Relaxed structures from a DFT study of the gas-phase ligand exchange MoBr4 + AlH(CH3)2 → MoHBr3 + Al(CH3)2Br

They can include metastable forms and fragments. Learned potentials proposed many of the starting structures.

The products' complex (1 Al, 4 Br, 2 C, 7 H and 1 Mo atoms, triplet), relaxed in ωB97X-D3(BJ):
15
pbc="F F F"
Mo -1.2 -1.2 2.148
Br 0.172 -1.387 4.069
Br -2.784 -2.976 2.377
Br 0.036 1.069 1.639
Br -0.729 -1.764 -0.244
Al 0.412 0.415 -0.649
C 2.286 -0.018 -0.898
H 2.662 -0.669 -0.093
H 2.456 -0.536 -1.857
H 2.908 0.894 -0.905
C -0.772 1.411 -1.818
H -0.442 2.459 -1.918
H -1.804 1.424 -1.433
H -0.797 0.978 -2.833
H -2.403 -0.101 2.415

The reactants' complex (1 Al, 4 Br, 2 C, 7 H and 1 Mo atoms, triplet), relaxed in ωB97X-D3(BJ):
15
pbc="F F F"
Mo -0.221 2.051 -0.454
Br 0.102 3.026 1.687
Br -1.508 3.907 -1.317
Br 1.492 2.175 -2.087
Br -2.15 0.562 -0.77
Al -0.17 -0.933 -0.606
C -0.735 -2.389 0.554
H -1.154 -2.017 1.504
H 0.11 -3.054 0.803
H -1.506 -3.013 0.072
C 1.085 0.24 0.507
H 0.821 0.01 1.549
H 1.773 -0.558 0.145
H 1.782 1.087 0.524
H 0.281 -1.093 -2.111
